Relaxed structures from a DFT study of SiMe3Cl adsorbed on TiN(111), with a full layer of O in the places of the next N

They can include metastable forms and reference structures, such as a clean host or a free molecule. Learned potentials proposed many of the starting structures, and made any amorphous part.

A slab (C3ClH9N36O24SiTi48), relaxed in r2SCAN+rVV10 with the first 48 atoms held:
122
Lattice="10.3475 0 0 -5.1737 8.9612 0 0 0 30" pbc="T T F"
O 1.725 0 5
O 6.898 0 5
O -0.862 1.494 5
O 4.311 1.494 5
O 1.725 2.987 5
O 6.898 2.987 5
O -0.862 4.481 5
O 4.311 4.481 5
O -3.449 5.974 5
O 1.725 5.974 5
O -0.862 7.468 5
O 4.311 7.468 5
Ti 3.449 0 5.95
Ti 8.623 0 5.95
Ti 0.862 1.494 5.95
Ti 6.036 1.494 5.95
Ti -1.725 2.987 5.95
Ti 3.449 2.987 5.95
Ti 0.862 4.481 5.95
Ti 6.036 4.481 5.95
Ti -1.725 5.974 5.95
Ti 3.449 5.974 5.95
Ti -4.311 7.468 5.95
Ti 0.862 7.468 5.95
N 0 0 7.17
N 5.174 0 7.17
N 2.587 1.494 7.17
N 7.761 1.494 7.17
N 0 2.987 7.17
N 5.174 2.987 7.17
N -2.587 4.481 7.17
N 2.587 4.481 7.17
N 0 5.974 7.17
N 5.174 5.974 7.17
N -2.587 7.468 7.17
N 2.587 7.468 7.17
Ti 1.725 0 8.389
Ti 6.898 0 8.389
Ti -0.862 1.494 8.389
Ti 4.311 1.494 8.389
Ti 1.725 2.987 8.389
Ti 6.898 2.987 8.389
Ti -0.862 4.481 8.389
Ti 4.311 4.481 8.389
Ti -3.449 5.974 8.389
Ti 1.725 5.974 8.389
Ti -0.862 7.468 8.389
Ti 4.311 7.468 8.389
N 3.45 0.001 9.608
N 8.624 0.002 9.609
N 0.863 1.496 9.609
N 6.037 1.495 9.608
N -1.724 2.989 9.609
N 3.45 2.989 9.61
N 0.863 4.482 9.61
N 6.036 4.482 9.609
N -1.724 5.975 9.609
N 3.45 5.976 9.61
N -4.311 7.469 9.609
N 0.864 7.469 9.609
Ti 0.002 0.004 10.819
Ti 5.175 0.004 10.818
Ti 2.588 1.494 10.818
Ti 7.762 1.496 10.819
Ti 0.002 2.989 10.82
Ti 5.177 2.988 10.818
Ti -2.587 4.484 10.819
Ti 2.588 4.485 10.82
Ti 0 5.976 10.818
Ti 5.175 5.977 10.82
Ti -2.585 7.47 10.82
Ti 2.589 7.47 10.819
N 1.725 0.003 12.058
N 6.9 0.004 12.056
N -0.86 1.497 12.058
N 4.313 1.496 12.057
N 1.725 2.99 12.059
N 6.9 2.99 12.058
N -0.859 4.483 12.059
N 4.312 4.484 12.059
N -3.448 5.976 12.058
N 1.728 5.974 12.061
N -0.862 7.47 12.056
N 4.312 7.468 12.06
Ti 3.457 0.011 13.296
Ti 8.632 0.015 13.297
Ti 0.87 1.505 13.305
Ti 6.043 1.504 13.299
Ti -1.719 2.998 13.3
Ti 3.459 2.995 13.3
Ti 0.867 4.496 13.316
Ti 6.043 4.491 13.302
Ti -1.722 5.986 13.3
Ti 3.455 5.99 13.319
Ti -4.304 7.481 13.3
Ti 0.868 7.48 13.29
O 0.001 0.003 14.229
O 5.176 0 14.231
O 2.589 1.494 14.228
O 7.761 1.495 14.228
O 0.002 2.989 14.229
O 5.175 2.987 14.228
O -2.586 4.483 14.229
O 2.591 4.477 14.22
O -0.004 5.978 14.224
O 5.174 5.975 14.229
O -2.585 7.469 14.229
O 2.588 7.475 14.223
H 6.935 0.069 16.343
H -0.886 7.479 16.34
Cl 1.904 5.757 17.145
C -0.828 7.367 17.423
C 1.822 8.927 17.427
H -1.319 6.429 17.692
H 2.878 8.905 17.704
H 6.545 0.858 17.872
H -1.392 8.188 17.874
Si 0.938 7.397 18.001
C 1.056 7.191 19.845
H 0.576 6.266 20.168
H 2.097 7.162 20.171
H 0.565 8.024 20.355

A slab (C3ClH9N36O24SiTi48), relaxed in r2SCAN+rVV10 with the first 48 atoms held:
122
Lattice="10.3475 0 0 -5.1737 8.9612 0 0 0 30" pbc="T T F"
O 1.725 0 5
O 6.898 0 5
O -0.862 1.494 5
O 4.311 1.494 5
O 1.725 2.987 5
O 6.898 2.987 5
O -0.862 4.481 5
O 4.311 4.481 5
O -3.449 5.974 5
O 1.725 5.974 5
O -0.862 7.468 5
O 4.311 7.468 5
Ti 3.449 0 5.95
Ti 8.623 0 5.95
Ti 0.862 1.494 5.95
Ti 6.036 1.494 5.95
Ti -1.725 2.987 5.95
Ti 3.449 2.987 5.95
Ti 0.862 4.481 5.95
Ti 6.036 4.481 5.95
Ti -1.725 5.974 5.95
Ti 3.449 5.974 5.95
Ti -4.311 7.468 5.95
Ti 0.862 7.468 5.95
N 0 0 7.17
N 5.174 0 7.17
N 2.587 1.494 7.17
N 7.761 1.494 7.17
N 0 2.987 7.17
N 5.174 2.987 7.17
N -2.587 4.481 7.17
N 2.587 4.481 7.17
N 0 5.974 7.17
N 5.174 5.974 7.17
N -2.587 7.468 7.17
N 2.587 7.468 7.17
Ti 1.725 0 8.389
Ti 6.898 0 8.389
Ti -0.862 1.494 8.389
Ti 4.311 1.494 8.389
Ti 1.725 2.987 8.389
Ti 6.898 2.987 8.389
Ti -0.862 4.481 8.389
Ti 4.311 4.481 8.389
Ti -3.449 5.974 8.389
Ti 1.725 5.974 8.389
Ti -0.862 7.468 8.389
Ti 4.311 7.468 8.389
N 3.45 0.002 9.611
N 8.624 0.002 9.609
N 0.864 1.494 9.61
N 6.037 1.496 9.609
N -1.724 2.988 9.607
N 3.45 2.989 9.608
N 0.863 4.482 9.609
N 6.037 4.483 9.61
N -1.724 5.976 9.611
N 3.45 5.976 9.61
N -4.31 7.469 9.609
N 0.862 7.469 9.607
Ti 0.003 0 10.82
Ti 5.178 0.001 10.82
Ti 2.59 1.5 10.818
Ti 7.763 1.499 10.819
Ti -0.002 2.99 10.82
Ti 5.172 2.99 10.82
Ti -2.583 4.48 10.817
Ti 2.589 4.481 10.819
Ti 0.004 5.979 10.82
Ti 5.177 5.98 10.821
Ti -2.588 7.471 10.819
Ti 2.584 7.471 10.816
N 6.897 0.002 12.057
N -0.861 1.499 12.056
N 4.312 1.496 12.058
N 1.727 2.988 12.059
N 6.901 2.99 12.059
N -0.862 4.482 12.059
N 4.314 4.48 12.057
N -3.45 5.979 12.062
N 1.724 5.978 12.056
N -0.859 7.47 12.057
N 4.319 7.47 12.057
N -3.45 8.96 12.063
Ti 3.458 0.014 13.298
Ti 8.624 0.009 13.278
Ti 0.869 1.506 13.3
Ti 6.045 1.503 13.298
Ti -1.719 2.995 13.311
Ti 3.456 3.001 13.311
Ti 0.869 4.491 13.297
Ti 6.042 4.49 13.3
Ti -1.715 5.98 13.296
Ti 3.452 5.985 13.279
Ti -4.306 7.479 13.344
Ti 0.871 7.478 13.31
O 5.176 0 14.229
O 10.344 0.003 14.224
O 2.589 1.496 14.227
O 7.762 1.496 14.228
O 0 2.988 14.23
O 5.173 2.988 14.23
O -2.586 4.481 14.227
O 2.588 4.481 14.228
O 0.003 5.977 14.23
O 5.171 5.973 14.225
O -2.58 7.468 14.22
O 2.588 7.468 14.229
H 8.533 0.067 16.423
H 3.327 5.973 16.422
Cl -4.051 7.464 17.123
C 8.722 0.074 17.497
C 3.513 5.958 17.497
H 9.311 0.963 17.729
H 4.081 5.054 17.727
H 7.756 0.163 18.003
H 2.545 5.889 18
Si 4.42 7.486 18.038
C 4.725 7.485 19.873
H 5.281 6.597 20.179
H 5.299 8.363 20.175
H 3.778 7.497 20.418

A slab (C3ClH9N36O24SiTi48), relaxed in r2SCAN+rVV10 with the first 48 atoms held:
122
Lattice="10.3475 0 0 -5.1737 8.9612 0 0 0 30" pbc="T T F"
O 1.725 0 5
O 6.898 0 5
O -0.862 1.494 5
O 4.311 1.494 5
O 1.725 2.987 5
O 6.898 2.987 5
O -0.862 4.481 5
O 4.311 4.481 5
O -3.449 5.974 5
O 1.725 5.974 5
O -0.862 7.468 5
O 4.311 7.468 5
Ti 3.449 0 5.95
Ti 8.623 0 5.95
Ti 0.862 1.494 5.95
Ti 6.036 1.494 5.95
Ti -1.725 2.987 5.95
Ti 3.449 2.987 5.95
Ti 0.862 4.481 5.95
Ti 6.036 4.481 5.95
Ti -1.725 5.974 5.95
Ti 3.449 5.974 5.95
Ti -4.311 7.468 5.95
Ti 0.862 7.468 5.95
N 0 0 7.17
N 5.174 0 7.17
N 2.587 1.494 7.17
N 7.761 1.494 7.17
N 0 2.987 7.17
N 5.174 2.987 7.17
N -2.587 4.481 7.17
N 2.587 4.481 7.17
N 0 5.974 7.17
N 5.174 5.974 7.17
N -2.587 7.468 7.17
N 2.587 7.468 7.17
Ti 1.725 0 8.389
Ti 6.898 0 8.389
Ti -0.862 1.494 8.389
Ti 4.311 1.494 8.389
Ti 1.725 2.987 8.389
Ti 6.898 2.987 8.389
Ti -0.862 4.481 8.389
Ti 4.311 4.481 8.389
Ti -3.449 5.974 8.389
Ti 1.725 5.974 8.389
Ti -0.862 7.468 8.389
Ti 4.311 7.468 8.389
N 3.449 0.002 9.609
N 8.624 0.002 9.611
N 0.863 1.495 9.61
N 6.037 1.495 9.609
N -1.724 2.988 9.607
N 3.45 2.989 9.607
N 0.863 4.482 9.609
N 6.037 4.482 9.611
N -1.724 5.976 9.61
N 3.451 5.976 9.611
N -4.311 7.469 9.609
N 0.863 7.469 9.607
Ti 0.004 0 10.822
Ti 5.177 0 10.819
Ti 2.59 1.499 10.818
Ti 7.763 1.499 10.819
Ti -0.002 2.991 10.82
Ti 5.172 2.989 10.82
Ti -2.583 4.48 10.818
Ti 2.589 4.48 10.817
Ti 0.003 5.98 10.821
Ti 5.178 5.98 10.822
Ti -2.589 7.471 10.82
Ti 2.584 7.471 10.816
N 6.9 0.002 12.058
N -0.862 1.497 12.058
N 4.313 1.499 12.056
N 1.727 2.989 12.058
N 6.901 2.99 12.059
N -0.861 4.481 12.057
N 4.312 4.481 12.058
N -3.452 5.98 12.061
N 1.726 5.977 12.057
N -0.857 7.47 12.054
N 4.316 7.47 12.061
N -3.452 8.96 12.062
Ti 3.457 0.013 13.279
Ti 8.626 0.012 13.296
Ti 0.873 1.507 13.299
Ti 6.042 1.504 13.298
Ti -1.717 2.998 13.312
Ti 3.456 2.999 13.313
Ti 0.867 4.492 13.297
Ti 6.047 4.491 13.301
Ti -1.717 5.983 13.279
Ti 3.452 5.986 13.296
Ti -4.299 7.48 13.345
Ti 0.865 7.48 13.311
O -0.002 0.004 14.224
O 5.175 -0.001 14.229
O 2.59 1.497 14.228
O 7.761 1.496 14.229
O 0 2.989 14.23
O 5.173 2.988 14.229
O -2.586 4.481 14.228
O 2.588 4.481 14.228
O 0.003 5.979 14.229
O 5.17 5.972 14.221
O -2.578 7.469 14.226
O 2.586 7.468 14.227
H 3.697 0.04 16.419
H -1.352 5.939 16.421
Cl 5.969 7.349 17.13
C 3.5 0.041 17.491
C -1.547 5.925 17.494
H 2.881 0.911 17.721
H -2.091 5.008 17.727
H 4.459 0.162 18.003
H -0.58 5.885 18.005
Si -2.497 7.427 18.033
C -2.792 7.419 19.869
H -3.318 6.514 20.18
H -3.391 8.279 20.174
H -1.842 7.46 20.408

A slab (C3ClH9N36O24SiTi48), relaxed in rev-vdW-DF2 with the first 48 atoms held:
122
Lattice="10.362 0 0 -5.181 8.9737 0 0 0 30.042" pbc="T T F"
O 1.727 0 5.007
O 6.908 0 5.007
O -0.863 1.496 5.007
O 4.317 1.496 5.007
O 1.727 2.991 5.007
O 6.908 2.991 5.007
O -0.863 4.487 5.007
O 4.317 4.487 5.007
O -3.454 5.982 5.007
O 1.727 5.982 5.007
O -0.863 7.479 5.007
O 4.317 7.479 5.007
Ti 3.454 0 5.958
Ti 8.635 0 5.958
Ti 0.863 1.496 5.958
Ti 6.045 1.496 5.958
Ti -1.727 2.991 5.958
Ti 3.454 2.991 5.958
Ti 0.863 4.487 5.958
Ti 6.045 4.487 5.958
Ti -1.727 5.982 5.958
Ti 3.454 5.982 5.958
Ti -4.317 7.479 5.958
Ti 0.863 7.479 5.958
N 0 0 7.18
N 5.181 0 7.18
N 2.591 1.496 7.18
N 7.772 1.496 7.18
N 0 2.991 7.18
N 5.181 2.991 7.18
N -2.591 4.487 7.18
N 2.591 4.487 7.18
N 0 5.982 7.18
N 5.181 5.982 7.18
N -2.591 7.479 7.18
N 2.591 7.479 7.18
Ti 1.727 0 8.401
Ti 6.908 0 8.401
Ti -0.863 1.496 8.401
Ti 4.317 1.496 8.401
Ti 1.727 2.991 8.401
Ti 6.908 2.991 8.401
Ti -0.863 4.487 8.401
Ti 4.317 4.487 8.401
Ti -3.454 5.982 8.401
Ti 1.727 5.982 8.401
Ti -0.863 7.479 8.401
Ti 4.317 7.479 8.401
N 3.455 0.001 9.621
N 8.636 0.002 9.622
N 0.865 1.498 9.622
N 6.046 1.497 9.621
N -1.726 2.993 9.622
N 3.455 2.993 9.623
N 0.865 4.488 9.622
N 6.045 4.489 9.622
N -1.726 5.984 9.622
N 3.455 5.984 9.623
N -4.317 7.48 9.622
N 0.865 7.479 9.622
Ti 0.002 0.004 10.834
Ti 5.182 0.004 10.833
Ti 2.593 1.497 10.834
Ti 7.773 1.498 10.835
Ti 0.002 2.994 10.835
Ti 5.184 2.993 10.834
Ti -2.59 4.49 10.835
Ti 2.592 4.49 10.835
Ti 0.001 5.985 10.834
Ti 5.183 5.985 10.835
Ti -2.588 7.481 10.835
Ti 2.593 7.481 10.834
N 1.728 0.002 12.073
N 6.91 0.003 12.069
N -0.861 1.499 12.073
N 4.319 1.498 12.072
N 1.728 2.994 12.073
N 6.91 2.995 12.073
N -0.86 4.488 12.073
N 4.319 4.49 12.074
N -3.453 5.984 12.073
N 1.73 5.982 12.074
N -0.863 7.481 12.07
N 4.319 7.479 12.074
Ti 3.462 0.009 13.315
Ti 8.643 0.013 13.315
Ti 0.871 1.506 13.32
Ti 6.05 1.505 13.313
Ti -1.722 3.001 13.318
Ti 3.463 2.998 13.318
Ti 0.868 4.5 13.331
Ti 6.051 4.496 13.32
Ti -1.724 5.992 13.314
Ti 3.459 5.997 13.332
Ti -4.309 7.49 13.318
Ti 0.869 7.489 13.306
O 2.594 4.484 14.246
O 2.591 7.485 14.25
O 0 0.002 14.256
O 5.183 -0.001 14.258
O 2.593 1.496 14.255
O 7.772 1.496 14.255
O 0.001 2.993 14.255
O 5.182 2.991 14.255
O -2.59 4.488 14.256
O -0.002 5.986 14.251
O 5.181 5.983 14.256
O -2.588 7.479 14.257
H 6.9 0.055 16.416
H -0.879 7.359 16.483
Cl 2.005 5.733 17.226
C 1.823 8.921 17.504
C -0.787 7.26 17.574
H 2.896 8.928 17.746
H -1.241 6.303 17.869
H 6.54 0.828 17.976
H -1.368 8.073 18.037
Si 1.001 7.355 18.107
C 1.183 7.157 19.958
H 0.739 6.211 20.3
H 2.242 7.163 20.252
H 0.678 7.982 20.483

A slab (C3ClH9N36O24SiTi48), relaxed in vdW-DF2 with the first 48 atoms held:
122
Lattice="10.6041 0 0 -5.3021 9.1834 0 0 0 30.744" pbc="T T F"
O 1.768 0 5.124
O 7.069 0 5.124
O -0.883 1.531 5.124
O 4.418 1.531 5.124
O 1.768 3.061 5.124
O 7.069 3.061 5.124
O -0.883 4.592 5.124
O 4.418 4.592 5.124
O -3.535 6.122 5.124
O 1.768 6.122 5.124
O -0.883 7.653 5.124
O 4.418 7.653 5.124
Ti 3.534 0 6.098
Ti 8.837 0 6.098
Ti 0.883 1.531 6.098
Ti 6.186 1.531 6.098
Ti -1.768 3.061 6.098
Ti 3.534 3.061 6.098
Ti 0.883 4.592 6.098
Ti 6.186 4.592 6.098
Ti -1.768 6.122 6.098
Ti 3.534 6.122 6.098
Ti -4.418 7.653 6.098
Ti 0.883 7.653 6.098
N 0 0 7.348
N 5.302 0 7.348
N 2.651 1.531 7.348
N 7.953 1.531 7.348
N 0 3.061 7.348
N 5.302 3.061 7.348
N -2.651 4.592 7.348
N 2.651 4.592 7.348
N 0 6.122 7.348
N 5.302 6.122 7.348
N -2.651 7.653 7.348
N 2.651 7.653 7.348
Ti 1.768 0 8.597
Ti 7.069 0 8.597
Ti -0.883 1.531 8.597
Ti 4.418 1.531 8.597
Ti 1.768 3.061 8.597
Ti 7.069 3.061 8.597
Ti -0.883 4.592 8.597
Ti 4.418 4.592 8.597
Ti -3.535 6.122 8.597
Ti 1.768 6.122 8.597
Ti -0.883 7.653 8.597
Ti 4.418 7.653 8.597
N 3.535 0.001 9.831
N 8.838 0.002 9.831
N 0.885 4.593 9.833
N 6.186 4.593 9.832
N 0.884 1.532 9.853
N 6.186 1.532 9.851
N -1.766 3.062 9.853
N 3.536 3.063 9.853
N -1.767 6.123 9.852
N 3.535 6.124 9.853
N -4.418 7.654 9.852
N 0.885 7.653 9.852
Ti 5.273 0.004 11.086
Ti 10.576 0.003 11.089
Ti 2.668 1.506 11.087
Ti 7.97 1.507 11.088
Ti 0.017 3.091 11.095
Ti 5.321 3.089 11.091
Ti 2.622 4.595 11.091
Ti 7.923 4.594 11.088
Ti 0.016 6.098 11.088
Ti 5.319 6.099 11.09
Ti -2.634 7.683 11.091
Ti 2.669 7.683 11.09
N 7.083 0.003 12.347
N -0.89 7.666 12.347
N 1.781 0.002 12.35
N 4.413 1.521 12.352
N 9.715 1.521 12.354
N 1.762 3.074 12.352
N 7.065 3.075 12.351
N -0.868 4.593 12.352
N 4.433 4.594 12.352
N 1.763 6.111 12.355
N 7.063 6.113 12.353
N 4.413 7.665 12.351
Ti 0.89 1.54 13.57
Ti 6.189 1.538 13.567
Ti -1.764 3.067 13.569
Ti 3.542 3.067 13.568
Ti -1.768 6.13 13.563
Ti 3.538 6.136 13.578
Ti -4.409 7.662 13.572
Ti 0.892 7.662 13.558
Ti 3.542 0.01 13.778
Ti 8.848 0.012 13.78
Ti 0.887 4.604 13.809
Ti 6.19 4.6 13.789
O 10.592 0.001 14.571
O 2.66 1.518 14.569
O 7.959 1.518 14.57
O 0.01 3.078 14.571
O 5.313 3.075 14.569
O 2.642 4.588 14.562
O 7.94 4.594 14.57
O 0.002 6.116 14.566
O 5.31 6.111 14.571
O -2.639 7.67 14.568
O 2.659 7.674 14.562
O -0.013 9.181 14.572
H -0.994 7.394 16.811
H 1.588 9.143 16.772
Cl 1.93 5.812 17.59
C -0.914 7.328 17.898
C 1.697 9.032 17.852
H 2.763 9.046 18.092
H -1.365 6.383 18.212
H 6.533 0.719 18.327
H -1.501 8.145 18.33
Si 0.88 7.448 18.457
C 1.035 7.264 20.325
H 2.082 7.294 20.638
H 0.607 6.319 20.666
H 0.508 8.079 20.832

A slab (N36O24Ti48), relaxed in vdW-DF2 with the first 48 atoms held:
108
Lattice="10.6041 0 0 -5.3021 9.1834 0 0 0 30.744" pbc="T T F"
O 1.768 0 5.124
O 7.069 0 5.124
O -0.883 1.531 5.124
O 4.418 1.531 5.124
O 1.768 3.061 5.124
O 7.069 3.061 5.124
O -0.883 4.592 5.124
O 4.418 4.592 5.124
O -3.535 6.122 5.124
O 1.768 6.122 5.124
O -0.883 7.653 5.124
O 4.418 7.653 5.124
Ti 3.534 0 6.098
Ti 8.837 0 6.098
Ti 0.883 1.531 6.098
Ti 6.186 1.531 6.098
Ti -1.768 3.061 6.098
Ti 3.534 3.061 6.098
Ti 0.883 4.592 6.098
Ti 6.186 4.592 6.098
Ti -1.768 6.122 6.098
Ti 3.534 6.122 6.098
Ti -4.418 7.653 6.098
Ti 0.883 7.653 6.098
N 0 0 7.348
N 5.302 0 7.348
N 2.651 1.531 7.348
N 7.953 1.531 7.348
N 0 3.061 7.348
N 5.302 3.061 7.348
N -2.651 4.592 7.348
N 2.651 4.592 7.348
N 0 6.122 7.348
N 5.302 6.122 7.348
N -2.651 7.653 7.348
N 2.651 7.653 7.348
Ti 1.768 0 8.597
Ti 7.069 0 8.597
Ti -0.883 1.531 8.597
Ti 4.418 1.531 8.597
Ti 1.768 3.061 8.597
Ti 7.069 3.061 8.597
Ti -0.883 4.592 8.597
Ti 4.418 4.592 8.597
Ti -3.535 6.122 8.597
Ti 1.768 6.122 8.597
Ti -0.883 7.653 8.597
Ti 4.418 7.653 8.597
N 3.536 0.001 9.832
N 8.838 0.002 9.832
N 0.884 4.593 9.832
N 6.186 4.593 9.832
N 0.884 1.532 9.852
N 6.186 1.532 9.852
N -1.766 3.062 9.852
N 3.536 3.062 9.852
N -1.767 6.124 9.852
N 3.535 6.124 9.852
N -4.417 7.654 9.852
N 0.885 7.654 9.852
Ti 5.273 0.003 11.088
Ti 10.575 0.003 11.088
Ti 2.667 1.507 11.088
Ti 7.97 1.507 11.088
Ti 0.017 3.091 11.091
Ti 5.319 3.091 11.091
Ti 2.622 4.594 11.087
Ti 7.924 4.595 11.088
Ti 0.017 6.099 11.088
Ti 5.319 6.099 11.088
Ti -2.634 7.682 11.092
Ti 2.668 7.682 11.092
N 1.781 0.002 12.35
N 7.083 0.002 12.35
N 4.413 1.522 12.353
N 9.715 1.521 12.353
N 1.762 3.074 12.35
N 7.064 3.075 12.35
N -0.87 4.594 12.35
N 4.432 4.594 12.35
N 1.762 6.113 12.353
N 7.064 6.113 12.353
N -0.889 7.666 12.35
N 4.413 7.666 12.35
Ti 0.887 1.54 13.569
Ti 6.189 1.54 13.569
Ti -1.761 3.068 13.569
Ti 3.541 3.069 13.569
Ti -1.764 6.132 13.569
Ti 3.539 6.133 13.569
Ti -4.412 7.661 13.568
Ti 0.89 7.662 13.569
Ti 3.541 0.01 13.787
Ti 8.843 0.01 13.787
Ti 0.889 4.603 13.788
Ti 6.192 4.602 13.787
O 5.289 0.001 14.569
O 10.591 0.001 14.569
O 2.658 1.52 14.569
O 7.96 1.52 14.569
O 0.01 3.078 14.567
O 5.311 3.078 14.567
O 2.638 4.593 14.568
O 7.94 4.593 14.569
O 0.008 6.111 14.569
O 5.309 6.111 14.568
O -2.641 7.67 14.567
O 2.661 7.669 14.567
